Relaxed crystal structures

AuCr2SbO4 (R-3m), relaxed in r2SCAN+U+rVV10:
{"group": "R-3m", "cell": {"a": 3.056, "c": 37.735}, "sites": [["Au", "3a", 0, 0, 0], ["Cr", "6c", 0, 0, 0.2533], ["Sb", "3b", 0, 0, 0.5], ["O", "6c", 0, 0, 0.0547], ["O", "6c", 0, 0, 0.4393]]}

AuCr2SbO4 (P3), relaxed in r2SCAN+U+rVV10:
{"group": "P3", "cell": {"a": 4.937, "c": 15.766}, "sites": [["Cr", "1b", "1/3", "2/3", 0.0127], ["Cr", "1c", "2/3", "1/3", 0.9875], ["Cr", "1a", 0, 0, 0.1375], ["Cr", "1a", 0, 0, 0.8615], ["Cr", "1c", "2/3", "1/3", 0.1527], ["Cr", "1b", "1/3", "2/3", 0.8482], ["O", "3d", 0.3545, 0.3287, 0.0724], ["O", "3d", 0.6461, 0.6716, 0.9286], ["O", "3d", 0.3207, 0.0024, 0.2158], ["O", "3d", 0.6778, -0.0061, 0.7849], ["Sb", "1b", "1/3", "2/3", 0.283], ["Sb", "1c", "2/3", "1/3", 0.7231], ["Au", "1b", "1/3", "2/3", 0.5297], ["Au", "1c", "2/3", "1/3", 0.5331], ["Au", "1a", 0, 0, 0.3548], ["Sb", "1a", 0, 0, 0.5156]]}

AuCr2SbO4 (C2/m), relaxed in r2SCAN+U+rVV10:
{"group": "C2/m", "cell": {"a": 20.378, "b": 3.953, "c": 5.772, "beta": 98.54}, "sites": [["Au", "2a", 0, 0, 0], ["Au", "2c", 0, 0, 0.5], ["Cr", "4i", 0.2871, 0, 0.1502], ["Cr", "4i", 0.2968, 0, 0.6436], ["Sb", "4i", 0.4337, 0, 0.2156], ["O", "4i", 0.2224, 0, 0.3719], ["O", "4i", 0.2272, 0, 0.8519], ["O", "4i", 0.3576, 0, 0.954], ["O", "4i", 0.36, 0, 0.4096]]}

AuCr2SbO4 (P3), relaxed in r2SCAN+U+rVV10:
{"group": "P3", "cell": {"a": 4.933, "c": 46.909}, "sites": [["Cr", "1b", "1/3", "2/3", 0.0045], ["Cr", "1c", "2/3", "1/3", 0.9961], ["Cr", "1a", 0, 0, 0.0469], ["Cr", "1a", 0, 0, 0.9536], ["Cr", "1c", "2/3", "1/3", 0.0513], ["Cr", "1b", "1/3", "2/3", 0.9492], ["O", "3d", 0.3534, 0.3282, 0.0245], ["O", "3d", 0.6465, 0.6718, 0.9761], ["O", "3d", 0.3228, 0.0055, 0.0728], ["O", "3d", 0.6772, 0.9948, 0.9278], ["Sb", "1b", "1/3", "2/3", 0.0936], ["Sb", "1c", "2/3", "1/3", 0.9069], ["Cr", "1c", "2/3", "1/3", 0.2477], ["Cr", "1a", 0, 0, 0.2393], ["Cr", "1b", "1/3", "2/3", 0.2901], ["Cr", "1b", "1/3", "2/3", 0.1968], ["Cr", "1a", 0, 0, 0.2946], ["Cr", "1c", "2/3", "1/3", 0.1924], ["O", "3d", 0.687, 0.9953, 0.2677], ["O", "3d", 0.9799, 0.3384, 0.2193], ["O", "3d", 0.6556, 0.6738, 0.3161], ["O", "3d", 0.0105, 0.6614, 0.171], ["Sb", "1c", "2/3", "1/3", 0.3365], ["Sb", "1a", 0, 0, 0.1501], ["Cr", "1b", "1/3", "2/3", 0.7528], ["Cr", "1a", 0, 0, 0.7612], ["Cr", "1c", "2/3", "1/3", 0.7104], ["Cr", "1c", "2/3", "1/3", 0.8037], ["Cr", "1a", 0, 0, 0.706], ["Cr", "1b", "1/3", "2/3", 0.8081], ["O", "3d", 0.3131, 0.005, 0.7329], ["O", "3d", 0.0201, 0.6616, 0.7813], ["O", "3d", 0.3439, 0.3276, 0.6846], ["O", "3d", 0.9895, 0.3389, 0.8296], ["Sb", "1b", "1/3", "2/3", 0.6637], ["Sb", "1a", 0, 0, 0.8503], ["Au", "1c", "2/3", "1/3", 0.3984], ["Au", "1a", 0, 0, 0.4049], ["Sb", "1b", "1/3", "2/3", 0.4117], ["Au", "3d", 0.3356, 0.0033, 0.4634], ["Au", "3d", 0.6632, 0.0008, 0.5171], ["Au", "1b", "1/3", "2/3", 0.5853], ["Sb", "1a", 0, 0, 0.5667], ["Sb", "1c", "2/3", "1/3", 0.6005]]}

Cr3SbO6 (R-3), relaxed in r2SCAN+U+rVV10:
{"group": "R-3", "cell": {"a": 4.96, "c": 34.035}, "sites": [["Cr", "6c", 0, 0, 0.3274], ["Cr", "6c", 0, 0, 0.0639], ["Cr", "6c", 0, 0, 0.4034], ["Sb", "6c", 0, 0, 0.2054], ["O", "18f", 0.6459, 0.6719, 0.0332], ["O", "18f", 0.6775, 0.9952, 0.0994]]}

AuCr2SbO4 (P3), relaxed in r2SCAN+U+rVV10:
{"group": "P3", "cell": {"a": 4.982, "c": 45.172}, "sites": [["Cr", "1b", "1/3", "2/3", 0.0044], ["Cr", "1c", "2/3", "1/3", 0.9953], ["Cr", "1a", 0, 0, 0.0477], ["Cr", "1a", 0, 0, 0.952], ["Cr", "1c", "2/3", "1/3", 0.0525], ["Cr", "1b", "1/3", "2/3", 0.9472], ["O", "3d", 0.3547, 0.3281, 0.0247], ["O", "3d", 0.6454, 0.672, 0.9749], ["O", "3d", 0.3223, 0.0041, 0.0743], ["O", "3d", 0.6777, 0.9954, 0.9252], ["Sb", "1b", "1/3", "2/3", 0.0957], ["Sb", "1c", "2/3", "1/3", 0.904], ["Cr", "1c", "2/3", "1/3", 0.2543], ["Cr", "1a", 0, 0, 0.2452], ["Cr", "1b", "1/3", "2/3", 0.2976], ["Cr", "1b", "1/3", "2/3", 0.2019], ["Cr", "1a", 0, 0, 0.3024], ["Cr", "1c", "2/3", "1/3", 0.1971], ["O", "3d", 0.6881, 0.9944, 0.2745], ["O", "3d", 0.9786, 0.3387, 0.2248], ["O", "3d", 0.6561, 0.6694, 0.324], ["O", "3d", 0.0111, 0.6621, 0.1752], ["Sb", "1c", "2/3", "1/3", 0.3464], ["Sb", "1a", 0, 0, 0.1539], ["Cr", "1b", "1/3", "2/3", 0.7454], ["Cr", "1a", 0, 0, 0.7545], ["Cr", "1c", "2/3", "1/3", 0.7021], ["Cr", "1c", "2/3", "1/3", 0.7978], ["Cr", "1a", 0, 0, 0.6972], ["Cr", "1b", "1/3", "2/3", 0.8026], ["O", "3d", 0.3119, 0.0051, 0.725], ["O", "3d", 0.0214, 0.6614, 0.7748], ["O", "3d", 0.3448, 0.3286, 0.6754], ["O", "3d", 0.989, 0.3375, 0.8244], ["Sb", "1b", "1/3", "2/3", 0.6541], ["Sb", "1a", 0, 0, 0.8458], ["Sb", "1b", "1/3", "2/3", 0.389], ["Au", "3d", 0.333, 0.0105, 0.4347], ["Au", "1a", 0, 0, 0.4881], ["Au", "1b", "1/3", "2/3", 0.4897], ["Au", "1c", "2/3", "1/3", 0.4881], ["Au", "3d", 0.6641, -0.0025, 0.5421], ["Sb", "1a", 0, 0, 0.5947], ["Sb", "1c", "2/3", "1/3", 0.5948]]}

AuCr2SbO4 (P3), relaxed in r2SCAN+U+rVV10:
{"group": "P3", "cell": {"a": 4.964, "c": 45.87}, "sites": [["Cr", "1b", "1/3", "2/3", 0.0044], ["Cr", "1c", "2/3", "1/3", 0.9955], ["Cr", "1a", 0, 0, 0.0473], ["Cr", "1a", 0, 0, 0.9526], ["Cr", "1c", "2/3", "1/3", 0.052], ["Cr", "1b", "1/3", "2/3", 0.948], ["O", "3d", 0.3542, 0.3281, 0.0246], ["O", "3d", 0.6458, 0.6719, 0.9754], ["O", "3d", 0.3225, 0.0048, 0.0737], ["O", "3d", 0.6775, 0.9953, 0.9263], ["Sb", "1b", "1/3", "2/3", 0.0948], ["Sb", "1c", "2/3", "1/3", 0.9052], ["Cr", "1c", "2/3", "1/3", 0.2515], ["Cr", "1a", 0, 0, 0.2426], ["Cr", "1b", "1/3", "2/3", 0.294], ["Cr", "1b", "1/3", "2/3", 0.1997], ["Cr", "1a", 0, 0, 0.2993], ["Cr", "1c", "2/3", "1/3", 0.1951], ["O", "3d", 0.6885, 0.9951, 0.2716], ["O", "3d", 0.9791, 0.3388, 0.2225], ["O", "3d", 0.6543, 0.6677, 0.3206], ["O", "3d", 0.0108, 0.662, 0.1734], ["Sb", "1c", "2/3", "1/3", 0.3439], ["Sb", "1a", 0, 0, 0.1523], ["Cr", "1b", "1/3", "2/3", 0.7484], ["Cr", "1a", 0, 0, 0.7573], ["Cr", "1c", "2/3", "1/3", 0.7055], ["Cr", "1c", "2/3", "1/3", 0.8002], ["Cr", "1a", 0, 0, 0.7008], ["Cr", "1b", "1/3", "2/3", 0.8049], ["O", "3d", 0.3122, 0.005, 0.7283], ["O", "3d", 0.0208, 0.6614, 0.7775], ["O", "3d", 0.3446, 0.3284, 0.6792], ["O", "3d", 0.9892, 0.3381, 0.8266], ["Sb", "1b", "1/3", "2/3", 0.6581], ["Sb", "1a", 0, 0, 0.8477], ["Au", "1b", "1/3", "2/3", 0.3685], ["Sb", "1b", "1/3", "2/3", 0.4239], ["Au", "1a", 0, 0, 0.4386], ["Au", "1c", "2/3", "1/3", 0.4402], ["Au", "3d", 0.3323, -0.0017, 0.4929], ["Au", "3d", 0.6604, -0.0071, 0.5463], ["Sb", "1a", 0, 0, 0.5988], ["Sb", "1c", "2/3", "1/3", 0.5981]]}

AuCr2SbO4 (P3), relaxed in r2SCAN+U+rVV10:
{"group": "P3", "cell": {"a": 4.932, "c": 46.848}, "sites": [["Cr", "1b", "1/3", "2/3", 0.0044], ["Cr", "1c", "2/3", "1/3", 0.996], ["Cr", "1a", 0, 0, 0.0469], ["Cr", "1a", 0, 0, 0.9535], ["Cr", "1c", "2/3", "1/3", 0.0513], ["Cr", "1b", "1/3", "2/3", 0.949], ["O", "3d", 0.3537, 0.3286, 0.0243], ["O", "3d", 0.6467, 0.6718, 0.9758], ["O", "3d", 0.3224, 0.0062, 0.0727], ["O", "3d", 0.6771, 0.9941, 0.9274], ["Sb", "1b", "1/3", "2/3", 0.0935], ["Sb", "1c", "2/3", "1/3", 0.9068], ["Cr", "1c", "2/3", "1/3", 0.3281], ["Cr", "1a", 0, 0, 0.3197], ["Cr", "1b", "1/3", "2/3", 0.3706], ["Cr", "1b", "1/3", "2/3", 0.2772], ["Cr", "1a", 0, 0, 0.3751], ["Cr", "1c", "2/3", "1/3", 0.2727], ["O", "3d", 0.6866, 0.995, 0.3485], ["O", "3d", 0.9792, 0.338, 0.3], ["O", "3d", 0.6557, 0.6749, 0.397], ["O", "3d", 0.0118, 0.6634, 0.2517], ["Sb", "1c", "2/3", "1/3", 0.4168], ["Sb", "1a", 0, 0, 0.2303], ["Cr", "1b", "1/3", "2/3", 0.7526], ["Cr", "1a", 0, 0, 0.761], ["Cr", "1c", "2/3", "1/3", 0.7101], ["Cr", "1c", "2/3", "1/3", 0.8035], ["Cr", "1a", 0, 0, 0.7056], ["Cr", "1b", "1/3", "2/3", 0.8079], ["O", "3d", 0.3131, 0.0047, 0.7324], ["O", "3d", 0.0201, 0.6616, 0.7809], ["O", "3d", 0.3444, 0.3258, 0.684], ["O", "3d", 0.9895, 0.3383, 0.8293], ["Sb", "1b", "1/3", "2/3", 0.6637], ["Sb", "1a", 0, 0, 0.8503], ["Au", "1b", "1/3", "2/3", 0.1542], ["Au", "1a", 0, 0, 0.1563], ["Sb", "1c", "2/3", "1/3", 0.1729], ["Au", "1c", "2/3", "1/3", 0.4756], ["Au", "1a", 0, 0, 0.4865], ["Sb", "1b", "1/3", "2/3", 0.488], ["Au", "3d", 0.3365, 0.0001, 0.5402], ["Au", "1b", "1/3", "2/3", 0.6042], ["Au", "1a", 0, 0, 0.5941], ["Sb", "1c", "2/3", "1/3", 0.5924]]}

AuCr2SbO4 (R3), relaxed in r2SCAN+U+rVV10:
{"group": "R3", "cell": {"a": 4.965, "c": 136.312}, "sites": [["Au", "3a", 0, 0, 0], ["Au", "3a", 0, 0, 0.0218], ["Au", "3a", 0, 0, 0.2955], ["Au", "3a", 0, 0, 0.3325], ["Au", "3a", 0, 0, 0.6284], ["Au", "3a", 0, 0, 0.69], ["Au", "9b", 0.0034, 0.3364, 0.3149], ["Cr", "3a", 0, 0, 0.0578], ["Cr", "3a", 0, 0, 0.0768], ["Cr", "3a", 0, 0, 0.1425], ["Cr", "3a", 0, 0, 0.1744], ["Cr", "3a", 0, 0, 0.2401], ["Cr", "3a", 0, 0, 0.2591], ["Cr", "3a", 0, 0, 0.3928], ["Cr", "3a", 0, 0, 0.4246], ["Cr", "3a", 0, 0, 0.4903], ["Cr", "3a", 0, 0, 0.5093], ["Cr", "3a", 0, 0, 0.5574], ["Cr", "3a", 0, 0, 0.5764], ["Cr", "3a", 0, 0, 0.7405], ["Cr", "3a", 0, 0, 0.7595], ["Cr", "3a", 0, 0, 0.8076], ["Cr", "3a", 0, 0, 0.8266], ["Cr", "3a", 0, 0, 0.8923], ["Cr", "3a", 0, 0, 0.9242], ["Sb", "3a", 0, 0, 0.1072], ["Sb", "3a", 0, 0, 0.2097], ["Sb", "3a", 0, 0, 0.3525], ["Sb", "3a", 0, 0, 0.4599], ["Sb", "3a", 0, 0, 0.6067], ["Sb", "3a", 0, 0, 0.6684], ["Sb", "3a", 0, 0, 0.7102], ["Sb", "3a", 0, 0, 0.857], ["Sb", "3a", 0, 0, 0.9638], ["O", "9b", 0.0046, 0.6821, 0.1832], ["O", "9b", 0.0046, 0.6821, 0.4334], ["O", "9b", 0.0048, 0.6926, 0.067], ["O", "9b", 0.0053, 0.6927, 0.5666], ["O", "9b", 0.0052, 0.6928, 0.8168], ["O", "9b", 0.0065, 0.6847, 0.9331], ["O", "9b", 0.0157, 0.3441, 0.5501], ["O", "9b", 0.0157, 0.3442, 0.8003], ["O", "9b", 0.0178, 0.3449, 0.0505], ["O", "9b", 0.0261, 0.3543, 0.1667], ["O", "9b", 0.0261, 0.3542, 0.4169], ["O", "9b", 0.0259, 0.3546, 0.9165]]}

CrSbO3 (R-3), relaxed in r2SCAN+U+rVV10:
{"group": "R-3", "cell": {"a": 4.985, "c": 20.228}, "sites": [["Cr", "6c", 0, 0, 0.3332], ["Sb", "6c", 0, 0, 0.1021], ["O", "18f", 0.6545, 0.655, 0.0548]]}

Cr7SbO12 (R-3), relaxed in r2SCAN+U+rVV10:
{"group": "R-3", "cell": {"a": 4.958, "c": 61.213}, "sites": [["Cr", "6c", 0, 0, 0.3365], ["Cr", "6c", 0, 0, 0.0338], ["Cr", "6c", 0, 0, 0.2931], ["Cr", "6c", 0, 0, 0.4041], ["Cr", "6c", 0, 0, 0.0772], ["Cr", "6c", 0, 0, 0.2238], ["Cr", "6c", 0, 0, 0.4463], ["Sb", "6c", 0, 0, 0.1451], ["O", "18f", 0.361, 0.3333, 0.0185], ["O", "18f", 0.3048, -0.0016, 0.0554], ["O", "18f", 0.0196, 0.6598, 0.0924], ["O", "18f", 0.9896, 0.3382, 0.1293]]}

AuCr2SbO4 (P3), relaxed in r2SCAN+U+rVV10:
{"group": "P3", "cell": {"a": 4.95, "c": 45.888}, "sites": [["Cr", "1b", "1/3", "2/3", 0.0043], ["Cr", "1c", "2/3", "1/3", 0.9959], ["Cr", "1a", 0, 0, 0.0453], ["Cr", "1a", 0, 0, 0.9549], ["Cr", "1c", "2/3", "1/3", 0.0538], ["Cr", "1b", "1/3", "2/3", 0.9464], ["Cr", "1b", "1/3", "2/3", 0.0946], ["Cr", "1c", "2/3", "1/3", 0.9056], ["Cr", "1a", 0, 0, 0.1032], ["Cr", "1a", 0, 0, 0.897], ["Cr", "1c", "2/3", "1/3", 0.1465], ["Cr", "1b", "1/3", "2/3", 0.8537], ["Cr", "1b", "1/3", "2/3", 0.1509], ["Cr", "1c", "2/3", "1/3", 0.8492], ["Cr", "1a", 0, 0, 0.2966], ["Cr", "1b", "1/3", "2/3", 0.2966], ["Cr", "1a", 0, 0, 0.7036], ["Cr", "1c", "2/3", "1/3", 0.7035], ["O", "3d", 0.3609, 0.3334, 0.0247], ["O", "3d", 0.6393, 0.6668, 0.9753], ["O", "3d", 0.3051, 0.9985, 0.074], ["O", "3d", 0.6951, 0.0017, 0.9259], ["O", "3d", 0.0195, 0.6599, 0.1234], ["O", "3d", 0.9807, 0.3401, 0.8765], ["O", "3d", 0.9897, 0.3378, 0.1726], ["O", "3d", 0.0103, 0.6611, 0.8272], ["O", "3d", 0.013, 0.6795, 0.2721], ["O", "3d", 0.9884, 0.3223, 0.7277], ["O", "3d", 0.3214, 0.9879, 0.3208], ["O", "3d", 0.6812, 0.0141, 0.679], ["Sb", "1a", 0, 0, 0.1941], ["Sb", "1a", 0, 0, 0.8063], ["Sb", "1c", "2/3", "1/3", 0.2514], ["Sb", "1b", "1/3", "2/3", 0.7491], ["Sb", "1c", "2/3", "1/3", 0.3421], ["Sb", "1b", "1/3", "2/3", 0.6587], ["Au", "1c", "2/3", "1/3", 0.422], ["Au", "1b", "1/3", "2/3", 0.4202], ["Sb", "1a", 0, 0, 0.4028], ["Au", "3d", 0.3258, -0.0045, 0.4741], ["Au", "1a", 0, 0, 0.5279], ["Au", "1c", "2/3", "1/3", 0.5266], ["Sb", "1b", "1/3", "2/3", 0.5384], ["Sb", "1a", 0, 0, 0.5877], ["Au", "1c", "2/3", "1/3", 0.5933], ["Au", "1b", "1/3", "2/3", 0.5997]]}

AuCr2SbO4 (P1), relaxed in r2SCAN+U+rVV10:
{"group": "P1", "cell": {"a": 5.716, "b": 5.843, "c": 7.729, "alpha": 76.12, "beta": 80.18, "gamma": 61.38}, "sites": [["Au", "1a", 0, 0, 0], ["Au", "1a", 0.2571, 0.5809, 0.8338], ["Cr", "1a", 0.0444, 0.1996, 0.4113], ["Cr", "1a", 0.0501, 0.6974, 0.4081], ["Cr", "1a", 0.5447, 0.1958, 0.4305], ["Cr", "1a", 0.5484, 0.6926, 0.4078], ["Sb", "1a", 0.4574, 0.091, 0.9997], ["Sb", "1a", 0.8437, 0.4529, 0.7585], ["O", "1a", 0.1713, 0.3347, 0.5699], ["O", "1a", 0.2029, 0.8291, 0.5503], ["O", "1a", 0.3986, 0.0689, 0.272], ["O", "1a", 0.3999, 0.5442, 0.2876], ["O", "1a", 0.7069, 0.8058, 0.5642], ["O", "1a", 0.7121, 0.3345, 0.5679], ["O", "1a", 0.8789, 0.0675, 0.2896], ["O", "1a", 0.8937, 0.5614, 0.2776]]}

AuCrO2 (R-3m), relaxed in r2SCAN+U+rVV10:
{"group": "R-3m", "cell": {"a": 3.004, "c": 18.299}, "sites": [["Au", "3b", 0, 0, 0.5], ["Cr", "3a", 0, 0, 0], ["O", "6c", 0, 0, 0.3868]]}

AuCr2SbO4 (P21/c), relaxed in r2SCAN+U+rVV10:
{"group": "P2_1/c", "cell": {"a": 30.872, "b": 4.902, "c": 5.41, "beta": 92.16}, "sites": [["Au", "4e", 0.0206, 0.1814, 0.1878], ["Au", "4e", 0.064, 0.6615, 0.0533], ["Cr", "4e", 0.3015, 0.0046, 0.1384], ["Cr", "4e", 0.346, 0.501, 0.0636], ["Cr", "4e", 0.4183, 0.4998, 0.737], ["Cr", "4e", 0.464, 0.0004, 0.6638], ["Sb", "4e", 0.1219, 0.0422, 0.8948], ["Sb", "4e", 0.2152, 0.5375, 0.961], ["O", "4e", 0.1719, 0.6855, 0.2909], ["O", "4e", 0.2427, 0.6451, 0.632], ["O", "4e", 0.2864, 0.1491, 0.47], ["O", "4e", 0.3238, 0.6913, 0.3506], ["O", "4e", 0.3597, 0.1554, 0.2299], ["O", "4e", 0.405, 0.6529, 0.0719], ["O", "4e", 0.4412, 0.1914, 0.9505], ["O", "4e", 0.4772, 0.653, 0.8288]]}
